Relaxed structures from a DFT study of these cases:
- the reaction Ru(tmm)(CO)3 → Ru(tmm)(CO)2* + CO (Ru(tmm)(CO)3 = tricarbonyl(trimethylenemethane)ruthenium) at a full inhibitor layer of (dimethylamino)trimethylsilane (bound by SiMe3(NMe2) + H* → SiC3H9* + C2H7N; 2.5 per nm²), less one molecule per cell, on amorphous HfO2 with 6.7 OH per nm²
- tricarbonyl(trimethylenemethane)ruthenium adsorbed on a full inhibitor layer of (dimethylamino)trimethylsilane (bound by SiMe3(NMe2) + H* → SiC3H9* + C2H7N; 2.5 per nm²), less one molecule per cell, on amorphous HfO2 with 6.7 OH per nm²
- the reaction O-H* + Ru(tmm)(CO)3 → O-Ru(CO)3(tmm·H)* (Ru(tmm)(CO)3 = tricarbonyl(trimethylenemethane)ruthenium) at a full inhibitor layer of (dimethylamino)trimethylsilane (bound by SiMe3(NMe2) + H* → SiC3H9* + C2H7N; 2.5 per nm²), less one molecule per cell, on amorphous HfO2 with 6.7 OH per nm²
- the reaction O-H* + Ru(tmm)(CO)3 → O-Ru(CO)3(tmm·H)* (Ru(tmm)(CO)3 = tricarbonyl(trimethylenemethane)ruthenium) at a full inhibitor layer of (dimethylamino)trimethylsilane (bound by SiMe3(NMe2) + H* → SiC3H9* + C2H7N; 2.5 per nm²) on amorphous HfO2 with 6.7 OH per nm²
- the reaction Ru(tmm)(CO)3 → Ru(tmm)(CO)2* + CO (Ru(tmm)(CO)3 = tricarbonyl(trimethylenemethane)ruthenium) at a full inhibitor layer of (dimethylamino)trimethylsilane (bound by SiMe3(NMe2) + H* → SiC3H9* + C2H7N; 2.5 per nm²) on amorphous HfO2 with 6.7 OH per nm²
- tricarbonyl(trimethylenemethane)ruthenium adsorbed on a full inhibitor layer of (dimethylamino)trimethylsilane (bound by SiMe3(NMe2) + H* → SiC3H9* + C2H7N; 2.5 per nm²) on amorphous HfO2 with 6.7 OH per nm²

They can include metastable forms and reference structures, such as a clean host or a free molecule. Learned potentials proposed many of the starting structures, and made any amorphous part.

A slab (C6H30Hf28O63Si2), relaxed in r2SCAN+rVV10 with the first 49 atoms held:
129
Lattice="11.0452 0 0 -0.3012 10.8186 0 0 0 30" pbc="T T F"
H 3.936 6.808 6
O 4.147 7.473 6.655
H 0.503 1.544 7.021
H 2.618 3.776 7.005
O 1.034 0.885 7.479
O 1.971 3.436 7.627
H 6.892 8.544 7.691
O 1.544 9.102 7.87
O 9.528 8.735 8.066
Hf 3.057 7.979 8.209
H 4.377 10.627 8.22
O 2.018 6.307 8.3
O 4.565 9.685 8.312
O 6.901 8.257 8.61
Hf -0.088 9.996 8.559
O 10.165 4.413 8.75
Hf 2.333 1.742 8.914
O 4.261 1.958 8.916
Hf 1.026 4.792 8.981
H 6.879 6.044 8.958
O 9.872 0.572 9.287
O 6.962 5.309 9.578
O 7.571 2.533 9.751
Hf 8.725 8.243 9.782
O 1.72 0.124 9.932
Hf 5.617 9.168 10.042
O 1.548 3.061 10.13
Hf 8.717 4.309 10.109
O 3.958 7.954 10.117
Hf 5.618 2.347 10.356
O 9.403 6.454 10.389
O 10.53 9.066 10.431
O 5.564 0.263 10.567
Hf 8.797 1.012 10.78
O 7.66 9.826 10.836
O 0.983 5.385 10.872
O 5.046 4.194 10.951
O 6.887 7.56 10.973
O 9.74 2.813 11.216
Hf 6.206 5.764 11.69
O 1.466 8.172 11.661
Hf 0.733 10.249 11.7
Hf -0.152 6.857 11.828
Hf 0.517 3.438 11.92
O 7.726 4.499 11.956
O 4.279 2.079 12.061
O 6.846 1.814 12.203
Hf 3.387 7.977 12.179
O 5.192 9.052 12.168
O 9.967 0.174 12.261
O 0.996 1.49 12.348
O 4.18 6.121 12.348
O 2.787 10.184 12.55
Hf 5.163 0.299 12.628
O 10.292 5.045 12.6
Hf 7.388 8.704 12.741
Hf 4.043 3.959 12.819
O 9.408 8.103 12.79
O 2.077 3.98 13.153
O 6.752 6.896 13.473
O 6.703 10.47 13.48
Hf 7.494 3.149 13.592
O 5.811 4.308 13.605
O 0.447 9.914 13.733
O 0.379 6.887 13.925
Hf 10.788 1.071 13.993
O -0.06 3.164 14.211
O 3.001 8.113 14.244
O 8.863 1.741 14.268
O 4.466 0.072 14.525
Hf 10.23 5.163 14.585
O 8.29 4.705 14.822
Hf 10.148 8.612 14.751
O 7.95 8.781 14.833
Hf 2.252 10.08 14.753
O 3.888 2.814 14.918
H 5.797 4.888 14.938
Hf 7.903 0.15 15.141
O 1.56 1.24 15.082
O 6.551 1.901 15.05
Hf 1.87 3.338 15.118
O 3.219 5.235 15.106
Hf 7.424 6.714 15.376
Hf 1.905 6.82 15.381
O 9.624 10.537 15.401
O 9.461 6.853 15.631
O 0.761 5.049 15.814
O 5.879 5.333 15.863
O 0.989 8.638 15.87
Hf 4.87 1.414 15.968
O 3.096 10.762 16.688
O 6.208 10.799 16.689
Hf 4.187 4.82 16.869
O 6.611 7.723 16.91
H 6.076 9.883 16.993
O 2.517 3.469 17.179
O 2.939 6.565 17.2
H 0.039 1.577 17.319
H 10.371 3.207 17.348
H 2.774 0.05 17.41
O 5.103 2.92 17.479
H 5.997 7.249 17.486
C 10.955 2.482 17.922
H 5.973 3.022 17.878
H 7.699 4.226 17.989
H 3.034 7.068 18.011
H 8.26 5.858 18.321
Si 1.543 3.184 18.5
O 4.998 5.612 18.521
H 10.354 2.205 18.794
C 7.807 4.974 18.782
H 0.771 5.51 18.802
H 2.291 0.916 19.246
C 1.284 4.777 19.428
H 8.531 4.585 19.503
C 2.395 1.943 19.607
Si 6.19 5.434 19.629
H 3.461 2.163 19.694
H 2.236 5.209 19.752
H 6.714 7.841 19.836
H 0.679 4.604 20.322
H 5.629 3.112 20.355
C 6.431 7.047 20.532
H 1.965 1.967 20.612
C 5.712 4.089 20.838
H 5.514 7.356 21.042
H 4.745 4.309 21.297
H 7.219 6.972 21.286
H 6.447 3.998 21.642

A slab (C13H36Hf28O66RuSi2), relaxed in r2SCAN+rVV10 with the first 49 atoms held:
146
Lattice="11.0452 0 0 -0.3012 10.8186 0 0 0 30" pbc="T T F"
H 3.936 6.808 6
O 4.147 7.473 6.655
H 0.503 1.544 7.021
H 2.618 3.776 7.005
O 1.034 0.885 7.479
O 1.971 3.436 7.627
H 6.892 8.544 7.691
O 1.544 9.102 7.87
O 9.528 8.735 8.066
Hf 3.057 7.979 8.209
H 4.377 10.627 8.22
O 2.018 6.307 8.3
O 4.565 9.685 8.312
O 6.901 8.257 8.61
Hf -0.088 9.996 8.559
O 10.165 4.413 8.75
Hf 2.333 1.742 8.914
O 4.261 1.958 8.916
Hf 1.026 4.792 8.981
H 6.879 6.044 8.958
O 9.872 0.572 9.287
O 6.962 5.309 9.578
O 7.571 2.533 9.751
Hf 8.725 8.243 9.782
O 1.72 0.124 9.932
Hf 5.617 9.168 10.042
O 1.548 3.061 10.13
Hf 8.717 4.309 10.109
O 3.958 7.954 10.117
Hf 5.618 2.347 10.356
O 9.403 6.454 10.389
O 10.53 9.066 10.431
O 5.564 0.263 10.567
Hf 8.797 1.012 10.78
O 7.66 9.826 10.836
O 0.983 5.385 10.872
O 5.046 4.194 10.951
O 6.887 7.56 10.973
O 9.74 2.813 11.216
Hf 6.206 5.764 11.69
O 1.466 8.172 11.661
Hf 0.733 10.249 11.7
Hf -0.152 6.857 11.828
Hf 0.517 3.438 11.92
O 7.726 4.499 11.956
O 4.279 2.079 12.061
O 6.846 1.814 12.203
Hf 3.387 7.977 12.179
O 5.192 9.052 12.168
O 9.993 0.174 12.237
O 1.014 1.501 12.357
O 4.186 6.121 12.354
O 2.793 10.176 12.537
Hf 5.164 0.295 12.624
O 10.287 5.045 12.596
Hf 7.383 8.719 12.747
Hf 4.034 3.957 12.82
O 9.399 8.106 12.783
O 2.067 4.008 13.164
O 6.757 6.893 13.471
O 6.699 10.477 13.509
Hf 7.481 3.148 13.597
O 5.798 4.298 13.621
O 0.459 9.91 13.727
O 0.367 6.898 13.924
Hf 10.801 1.074 13.983
O 8.858 1.727 14.221
O -0.071 3.168 14.229
O 2.997 8.109 14.244
O 4.45 0.072 14.509
Hf 10.21 5.17 14.578
Hf 10.146 8.594 14.74
O 8.274 4.694 14.823
O 7.946 8.78 14.84
Hf 2.246 10.065 14.756
O 3.858 2.803 14.893
H 5.785 4.858 14.999
O 1.541 1.249 15.113
O 6.569 1.907 15.121
Hf 1.857 3.36 15.137
Hf 7.934 0.165 15.17
O 3.231 5.236 15.156
O 9.643 10.517 15.34
Hf 7.386 6.716 15.361
Hf 1.908 6.813 15.391
O 9.421 6.848 15.626
O 0.747 5.08 15.785
Hf 4.829 1.42 15.94
O 5.883 5.299 15.918
O 0.983 8.629 15.875
H 9.219 2.085 16.586
O 6.084 10.65 16.619
O 6.396 7.832 16.748
H 5.935 9.679 16.729
O 3.107 10.722 16.676
Hf 4.176 4.827 16.95
O 2.414 3.581 17.199
O 2.932 6.585 17.241
H 5.798 7.349 17.33
H 2.81 0.01 17.421
H 10.251 0.897 17.522
C 9.345 1.484 17.487
O 4.854 2.842 17.519
H 7.445 3.288 17.588
H 10.406 4.002 17.876
H 2.927 7.131 18.031
H 1.156 0.977 18.09
H 5.623 2.78 18.101
Ru 7.579 0.459 18.396
C 7.58 2.735 18.515
H 7.982 6.484 18.478
O 8.953 8.77 18.537
C 8.182 9.617 18.453
H 0.234 5.34 18.601
O 5.073 5.509 18.58
C 8.821 2.057 18.693
Si 1.658 3.356 18.662
C 0.036 4.268 18.687
C 1.562 1.512 18.951
H 2.576 1.151 19.154
H 5.439 8.429 19.318
O 1.525 8.452 19.299
H 7.101 3.15 19.396
H 8.183 5.055 19.49
C 7.764 6.062 19.46
C 6.124 0.238 19.594
H 10.56 4.094 19.632
H 0.952 1.267 19.823
C 0.788 9.108 19.843
C 8.941 1.269 19.877
Si 5.938 6.067 19.854
H 9.822 0.657 20.021
H 2.79 5.132 20.013
H 3.672 3.606 20.109
C 2.677 4.047 20.059
H 8.314 6.666 20.188
C 5.344 7.801 20.207
O 5.254 0.246 20.346
H 4.293 7.806 20.509
H 8.458 1.619 20.783
H 2.162 3.81 20.996
H 5.915 8.282 21.005
H 5.887 3.964 21.222
C 5.697 5.027 21.393
H 4.693 5.118 21.809
H 6.406 5.363 22.157

A slab (C12H36Hf28O65RuSi2), relaxed in r2SCAN+rVV10 with the first 49 atoms held:
144
Lattice="11.0452 0 0 -0.3012 10.8186 0 0 0 30" pbc="T T F"
H 3.936 6.808 6
O 4.147 7.473 6.655
H 0.503 1.544 7.021
H 2.618 3.776 7.005
O 1.034 0.885 7.479
O 1.971 3.436 7.627
H 6.892 8.544 7.691
O 1.544 9.102 7.87
O 9.528 8.735 8.066
Hf 3.057 7.979 8.209
H 4.377 10.627 8.22
O 2.018 6.307 8.3
O 4.565 9.685 8.312
O 6.901 8.257 8.61
Hf -0.088 9.996 8.559
O 10.165 4.413 8.75
Hf 2.333 1.742 8.914
O 4.261 1.958 8.916
Hf 1.026 4.792 8.981
H 6.879 6.044 8.958
O 9.872 0.572 9.287
O 6.962 5.309 9.578
O 7.571 2.533 9.751
Hf 8.725 8.243 9.782
O 1.72 0.124 9.932
Hf 5.617 9.168 10.042
O 1.548 3.061 10.13
Hf 8.717 4.309 10.109
O 3.958 7.954 10.117
Hf 5.618 2.347 10.356
O 9.403 6.454 10.389
O 10.53 9.066 10.431
O 5.564 0.263 10.567
Hf 8.797 1.012 10.78
O 7.66 9.826 10.836
O 0.983 5.385 10.872
O 5.046 4.194 10.951
O 6.887 7.56 10.973
O 9.74 2.813 11.216
Hf 6.206 5.764 11.69
O 1.466 8.172 11.661
Hf 0.733 10.249 11.7
Hf -0.152 6.857 11.828
Hf 0.517 3.438 11.92
O 7.726 4.499 11.956
O 4.279 2.079 12.061
O 6.846 1.814 12.203
Hf 3.387 7.977 12.179
O 5.192 9.052 12.168
O 9.997 0.174 12.232
O 1.018 1.502 12.356
O 4.185 6.121 12.354
O 2.794 10.176 12.542
Hf 5.168 0.295 12.624
O 10.285 5.045 12.593
Hf 7.384 8.718 12.749
Hf 4.036 3.956 12.819
O 9.4 8.108 12.786
O 2.068 4.013 13.167
O 6.756 6.893 13.473
O 6.7 10.476 13.508
Hf 7.477 3.15 13.595
O 5.795 4.301 13.627
O 0.458 9.91 13.727
O 0.367 6.895 13.924
Hf 10.8 1.075 13.979
O 8.855 1.727 14.209
O -0.071 3.166 14.221
O 2.997 8.102 14.244
O 4.461 0.065 14.512
Hf 10.208 5.167 14.574
Hf 10.146 8.597 14.746
Hf 2.25 10.06 14.75
O 8.273 4.688 14.828
O 7.944 8.782 14.845
O 3.855 2.799 14.887
H 5.781 4.853 15.029
O 1.539 1.25 15.115
O 6.564 1.908 15.116
Hf 1.855 3.356 15.135
Hf 7.933 0.173 15.169
O 3.229 5.233 15.179
O 9.641 10.525 15.335
Hf 7.388 6.714 15.363
Hf 1.9 6.811 15.392
O 9.421 6.843 15.614
O 0.742 5.071 15.787
Hf 4.825 1.423 15.938
O 5.88 5.298 15.944
O 0.986 8.629 15.87
H 9.014 2.362 16.559
O 3.108 10.713 16.668
O 6.102 10.686 16.662
O 6.416 7.824 16.764
H 5.939 9.72 16.776
Hf 4.164 4.832 16.97
O 2.417 3.558 17.206
H 10.269 1.235 17.278
O 2.897 6.58 17.256
C 9.305 1.715 17.385
H 5.846 7.326 17.362
H 2.495 10.804 17.403
O 4.872 2.844 17.521
H 7.333 3.354 17.869
H 10.438 4.062 17.911
H 2.919 7.131 18.043
H 1.092 0.876 18.113
H 5.627 2.778 18.121
O 9.305 8.87 18.103
C 8.5 9.688 18.162
Ru 7.761 0.426 18.354
O 5.005 5.531 18.63
C 8.868 2.121 18.69
C 7.581 2.723 18.719
Si 1.666 3.282 18.661
C 0.08 4.255 18.731
H 0.348 5.315 18.68
C 1.578 1.432 18.917
H 2.615 1.09 19.016
H 7.145 7.782 19.093
H 4.118 8.39 19.435
H 7.164 3.015 19.678
H 10.598 4.082 19.672
H 7.821 6.269 19.677
C 6.296 10.666 19.737
H 10.12 0.704 19.76
C 9.179 1.234 19.766
H 1.085 1.188 19.859
C 7.081 7.046 19.893
Si 5.373 6.315 20.022
H 3.7 3.479 20.095
C 2.692 3.895 20.085
H 2.771 4.981 20.106
H 3.079 7.253 20.319
C 4.091 7.667 20.258
H 8.764 1.446 20.744
O 5.688 10.411 20.676
H 7.37 7.532 20.829
H 2.195 3.588 21.011
H 4.261 8.235 21.174
H 5.919 4.266 21.332
C 5.387 5.2 21.527
H 4.396 4.946 21.899
H 5.925 5.713 22.33

A slab (C6H30Hf28O63Si2), relaxed in r2SCAN+rVV10 with the first 49 atoms held:
129
Lattice="11.0452 0 0 -0.3012 10.8186 0 0 0 30" pbc="T T F"
H 3.936 6.808 6
O 4.147 7.473 6.655
H 0.503 1.544 7.021
H 2.618 3.776 7.005
O 1.034 0.885 7.479
O 1.971 3.436 7.627
H 6.892 8.544 7.691
O 1.544 9.102 7.87
O 9.528 8.735 8.066
Hf 3.057 7.979 8.209
H 4.377 10.627 8.22
O 2.018 6.307 8.3
O 4.565 9.685 8.312
O 6.901 8.257 8.61
Hf -0.088 9.996 8.559
O 10.165 4.413 8.75
Hf 2.333 1.742 8.914
O 4.261 1.958 8.916
Hf 1.026 4.792 8.981
H 6.879 6.044 8.958
O 9.872 0.572 9.287
O 6.962 5.309 9.578
O 7.571 2.533 9.751
Hf 8.725 8.243 9.782
O 1.72 0.124 9.932
Hf 5.617 9.168 10.042
O 1.548 3.061 10.13
Hf 8.717 4.309 10.109
O 3.958 7.954 10.117
Hf 5.618 2.347 10.356
O 9.403 6.454 10.389
O 10.53 9.066 10.431
O 5.564 0.263 10.567
Hf 8.797 1.012 10.78
O 7.66 9.826 10.836
O 0.983 5.385 10.872
O 5.046 4.194 10.951
O 6.887 7.56 10.973
O 9.74 2.813 11.216
Hf 6.206 5.764 11.69
O 1.466 8.172 11.661
Hf 0.733 10.249 11.7
Hf -0.152 6.857 11.828
Hf 0.517 3.438 11.92
O 7.726 4.499 11.956
O 4.279 2.079 12.061
O 6.846 1.814 12.203
Hf 3.387 7.977 12.179
O 5.192 9.052 12.168
O 9.966 0.175 12.262
O 0.995 1.491 12.349
O 4.181 6.121 12.35
Hf 5.162 0.299 12.628
O 10.292 5.045 12.601
O 2.786 10.186 12.55
Hf 7.388 8.704 12.741
Hf 4.043 3.958 12.819
O 9.408 8.103 12.789
O 2.077 3.983 13.152
O 6.754 6.897 13.473
O 6.703 10.47 13.48
Hf 7.495 3.15 13.591
O 5.812 4.31 13.606
O 0.446 9.914 13.732
O 0.379 6.887 13.927
Hf 10.788 1.071 13.993
O -0.057 3.164 14.214
O 3 8.111 14.243
O 8.863 1.744 14.27
O 4.467 0.067 14.526
Hf 10.23 5.163 14.587
O 8.291 4.706 14.823
Hf 10.146 8.612 14.75
O 7.95 8.781 14.833
Hf 2.249 10.084 14.755
O 3.886 2.813 14.908
H 5.797 4.889 14.937
O 6.549 1.901 15.046
Hf 7.902 0.152 15.14
O 1.561 1.237 15.081
Hf 1.872 3.342 15.118
O 3.217 5.232 15.109
Hf 7.424 6.715 15.375
Hf 1.905 6.823 15.38
O 9.623 10.537 15.401
O 9.461 6.854 15.631
O 0.762 5.05 15.816
O 5.88 5.335 15.864
O 0.99 8.639 15.871
Hf 4.867 1.416 15.963
O 3.099 10.765 16.69
O 6.21 10.807 16.691
Hf 4.191 4.823 16.87
O 6.612 7.724 16.912
H 6.077 9.892 16.996
O 2.523 3.468 17.179
O 2.949 6.571 17.198
H 0.04 1.578 17.321
H 10.38 3.211 17.333
H 2.781 0.058 17.415
O 5.11 2.923 17.471
H 5.997 7.249 17.486
H 5.993 3.031 17.84
C 10.956 2.487 17.917
H 7.751 4.201 18.039
H 3.041 7.075 18.009
H 8.23 5.877 18.285
Si 1.544 3.187 18.498
O 5 5.596 18.533
H 10.349 2.221 18.788
C 7.824 4.994 18.79
H 0.799 5.523 18.781
H 2.273 0.919 19.26
C 1.281 4.782 19.422
H 8.569 4.677 19.525
C 2.39 1.947 19.611
Si 6.197 5.414 19.636
H 3.459 2.157 19.688
H 2.228 5.199 19.776
H 6.708 7.818 19.881
H 5.711 3.067 20.316
H 0.645 4.618 20.295
H 1.967 1.985 20.618
C 6.409 7.019 20.564
C 5.748 4.036 20.819
H 5.476 7.319 21.047
H 4.766 4.209 21.267
H 7.175 6.94 21.339
H 6.476 3.957 21.631

A slab (C13H36Hf28O66RuSi2), relaxed in r2SCAN+rVV10 with the first 49 atoms held:
146
Lattice="11.0452 0 0 -0.3012 10.8186 0 0 0 30" pbc="T T F"
H 3.936 6.808 6
O 4.147 7.473 6.655
H 0.503 1.544 7.021
H 2.618 3.776 7.005
O 1.034 0.885 7.479
O 1.971 3.436 7.627
H 6.892 8.544 7.691
O 1.544 9.102 7.87
O 9.528 8.735 8.066
Hf 3.057 7.979 8.209
H 4.377 10.627 8.22
O 2.018 6.307 8.3
O 4.565 9.685 8.312
O 6.901 8.257 8.61
Hf -0.088 9.996 8.559
O 10.165 4.413 8.75
Hf 2.333 1.742 8.914
O 4.261 1.958 8.916
Hf 1.026 4.792 8.981
H 6.879 6.044 8.958
O 9.872 0.572 9.287
O 6.962 5.309 9.578
O 7.571 2.533 9.751
Hf 8.725 8.243 9.782
O 1.72 0.124 9.932
Hf 5.617 9.168 10.042
O 1.548 3.061 10.13
Hf 8.717 4.309 10.109
O 3.958 7.954 10.117
Hf 5.618 2.347 10.356
O 9.403 6.454 10.389
O 10.53 9.066 10.431
O 5.564 0.263 10.567
Hf 8.797 1.012 10.78
O 7.66 9.826 10.836
O 0.983 5.385 10.872
O 5.046 4.194 10.951
O 6.887 7.56 10.973
O 9.74 2.813 11.216
Hf 6.206 5.764 11.69
O 1.466 8.172 11.661
Hf 0.733 10.249 11.7
Hf -0.152 6.857 11.828
Hf 0.517 3.438 11.92
O 7.726 4.499 11.956
O 4.279 2.079 12.061
O 6.846 1.814 12.203
Hf 3.387 7.977 12.179
O 5.192 9.052 12.168
O 9.995 0.166 12.235
O 1.011 1.498 12.352
O 4.182 6.118 12.357
Hf 5.155 0.296 12.64
O 10.28 5.043 12.589
O 2.799 10.182 12.552
Hf 7.385 8.707 12.739
Hf 4.05 3.957 12.816
O 9.403 8.106 12.777
O 2.084 3.994 13.162
O 6.762 6.882 13.474
O 6.702 10.47 13.478
Hf 7.481 3.146 13.599
O 5.794 4.3 13.641
O 0.464 9.912 13.728
O 0.366 6.895 13.91
Hf 10.79 1.067 13.98
O 8.857 1.722 14.205
O -0.07 3.16 14.207
O 3.02 8.11 14.243
O 4.461 0.113 14.536
Hf 10.206 5.164 14.564
Hf 10.155 8.601 14.734
O 8.27 4.69 14.848
O 7.949 8.773 14.825
Hf 2.268 10.093 14.751
O 3.866 2.794 14.984
Hf 7.912 0.146 15.135
O 1.537 1.239 15.1
O 6.578 1.915 15.097
Hf 1.87 3.341 15.12
H 5.741 4.884 15.054
O 3.241 5.192 15.197
Hf 7.391 6.721 15.37
Hf 1.914 6.807 15.357
O 9.632 10.517 15.362
O 9.433 6.851 15.617
O 0.769 5.058 15.728
O 0.994 8.615 15.863
Hf 4.894 1.445 16.035
O 5.838 5.34 15.962
O 6.165 10.698 16.639
O 6.394 7.862 16.731
O 3.065 10.778 16.698
H 6.026 9.733 16.78
Hf 4.142 4.764 16.99
O 8.86 1.611 17.085
O 2.786 6.506 17.24
H 2.655 0.155 17.317
O 2.346 3.512 17.272
H 5.756 7.37 17.258
H 10.055 3.988 17.361
O 5.091 2.913 17.546
H 0.432 1.16 17.587
C 7.985 2.114 17.632
H 10.877 5.407 18
O 7.785 5.585 18.024
H 2.804 7.094 17.996
C 10.674 4.352 18.183
C 7.248 4.63 18.342
Si 1.188 3.363 18.457
C 0.691 1.56 18.573
H 3.963 8.739 18.602
O 4.822 5.678 18.685
Ru 6.771 2.844 18.881
H 4.083 0.336 18.966
H 1.468 0.924 19.001
H 3.528 2.018 19.061
H 10.09 4.278 19.104
H 7.043 7.938 19.126
H 10.854 1.452 19.21
H 5.996 10.729 19.319
C 3.995 1.207 19.612
C 3.806 8.263 19.577
H 2.74 8.034 19.683
C 6.424 0.792 19.937
H 2.202 5.044 19.936
Si 4.943 6.791 19.882
C 8.136 2.921 20.146
C 1.83 4.027 20.081
C 6.667 7.503 20.054
C 5.315 1.617 20.167
H 4.026 9.017 20.339
H 7.392 6.762 20.398
H 3.35 0.944 20.457
H 2.619 3.439 20.545
H 7.266 0.766 20.617
C 5.472 2.913 20.728
H 4.619 3.577 20.705
H 1 4.082 20.791
H 6.629 8.291 20.813
O 8.94 2.979 20.959
H 6.14 3.064 21.568
H 3.545 5.615 21.628
C 4.51 6.119 21.577
H 5.274 5.433 21.947
H 4.477 6.963 22.274

A slab (C13H36Hf28O66RuSi2), relaxed in r2SCAN+rVV10 with the first 49 atoms held:
146
Lattice="11.0452 0 0 -0.3012 10.8186 0 0 0 30" pbc="T T F"
H 3.936 6.808 6
O 4.147 7.473 6.655
H 0.503 1.544 7.021
H 2.618 3.776 7.005
O 1.034 0.885 7.479
O 1.971 3.436 7.627
H 6.892 8.544 7.691
O 1.544 9.102 7.87
O 9.528 8.735 8.066
Hf 3.057 7.979 8.209
H 4.377 10.627 8.22
O 2.018 6.307 8.3
O 4.565 9.685 8.312
O 6.901 8.257 8.61
Hf -0.088 9.996 8.559
O 10.165 4.413 8.75
Hf 2.333 1.742 8.914
O 4.261 1.958 8.916
Hf 1.026 4.792 8.981
H 6.879 6.044 8.958
O 9.872 0.572 9.287
O 6.962 5.309 9.578
O 7.571 2.533 9.751
Hf 8.725 8.243 9.782
O 1.72 0.124 9.932
Hf 5.617 9.168 10.042
O 1.548 3.061 10.13
Hf 8.717 4.309 10.109
O 3.958 7.954 10.117
Hf 5.618 2.347 10.356
O 9.403 6.454 10.389
O 10.53 9.066 10.431
O 5.564 0.263 10.567
Hf 8.797 1.012 10.78
O 7.66 9.826 10.836
O 0.983 5.385 10.872
O 5.046 4.194 10.951
O 6.887 7.56 10.973
O 9.74 2.813 11.216
Hf 6.206 5.764 11.69
O 1.466 8.172 11.661
Hf 0.733 10.249 11.7
Hf -0.152 6.857 11.828
Hf 0.517 3.438 11.92
O 7.726 4.499 11.956
O 4.279 2.079 12.061
O 6.846 1.814 12.203
Hf 3.387 7.977 12.179
O 5.192 9.052 12.168
O 9.995 0.166 12.235
O 1.012 1.499 12.353
O 4.182 6.119 12.357
Hf 5.155 0.296 12.64
O 10.279 5.043 12.588
O 2.799 10.182 12.552
Hf 7.385 8.707 12.739
Hf 4.05 3.957 12.816
O 9.403 8.106 12.776
O 2.084 3.996 13.161
O 6.763 6.882 13.474
O 6.702 10.47 13.478
Hf 7.48 3.146 13.599
O 5.794 4.301 13.64
O 0.465 9.913 13.728
O 0.367 6.895 13.909
Hf 10.789 1.068 13.98
O 8.856 1.723 14.206
O -0.07 3.161 14.206
O 3.02 8.11 14.244
O 4.461 0.114 14.536
Hf 10.205 5.165 14.564
Hf 10.156 8.601 14.735
O 8.27 4.691 14.846
O 7.949 8.774 14.825
Hf 2.268 10.094 14.751
O 3.864 2.791 14.976
Hf 7.912 0.147 15.136
O 1.534 1.24 15.103
O 6.578 1.916 15.098
Hf 1.87 3.341 15.119
H 5.738 4.887 15.052
O 3.241 5.193 15.197
Hf 7.391 6.722 15.371
Hf 1.915 6.807 15.358
O 9.632 10.516 15.361
O 9.433 6.851 15.617
O 0.769 5.059 15.727
O 0.993 8.616 15.863
Hf 4.893 1.447 16.034
O 5.836 5.342 15.96
O 6.163 10.697 16.636
O 6.392 7.865 16.729
O 3.065 10.78 16.698
H 6.025 9.732 16.776
Hf 4.143 4.766 16.993
O 8.861 1.604 17.088
O 2.785 6.506 17.243
H 2.657 0.154 17.319
O 2.348 3.516 17.269
H 5.75 7.374 17.253
H 10.05 3.972 17.36
O 5.093 2.915 17.545
H 0.448 1.16 17.591
C 7.985 2.111 17.63
H 10.867 5.399 17.986
O 7.788 5.58 18.008
H 2.802 7.093 18
C 10.67 4.345 18.177
C 7.254 4.629 18.34
Si 1.191 3.368 18.454
C 0.704 1.562 18.576
H 3.976 8.74 18.592
O 4.827 5.679 18.683
Ru 6.777 2.843 18.881
H 4.066 0.346 18.982
H 1.483 0.929 19.005
H 3.539 2.037 19.074
H 10.09 4.275 19.101
H 7.056 7.926 19.124
H 10.866 1.45 19.212
H 5.986 10.731 19.284
C 3.995 1.221 19.626
C 3.822 8.271 19.57
H 2.754 8.05 19.683
C 6.427 0.785 19.912
H 2.077 5.103 19.947
Si 4.951 6.793 19.879
C 8.147 2.914 20.141
C 1.826 4.047 20.073
C 6.678 7.495 20.053
C 5.325 1.611 20.171
H 4.052 9.028 20.326
H 7.399 6.752 20.399
H 3.35 0.971 20.475
H 2.694 3.538 20.483
H 7.276 0.742 20.583
C 5.496 2.895 20.753
H 4.647 3.564 20.757
H 1.026 3.988 20.817
H 6.643 8.286 20.81
O 8.955 2.956 20.951
H 6.181 3.03 21.582
H 3.546 5.613 21.613
C 4.508 6.123 21.572
H 5.273 5.441 21.949
H 4.462 6.966 22.268
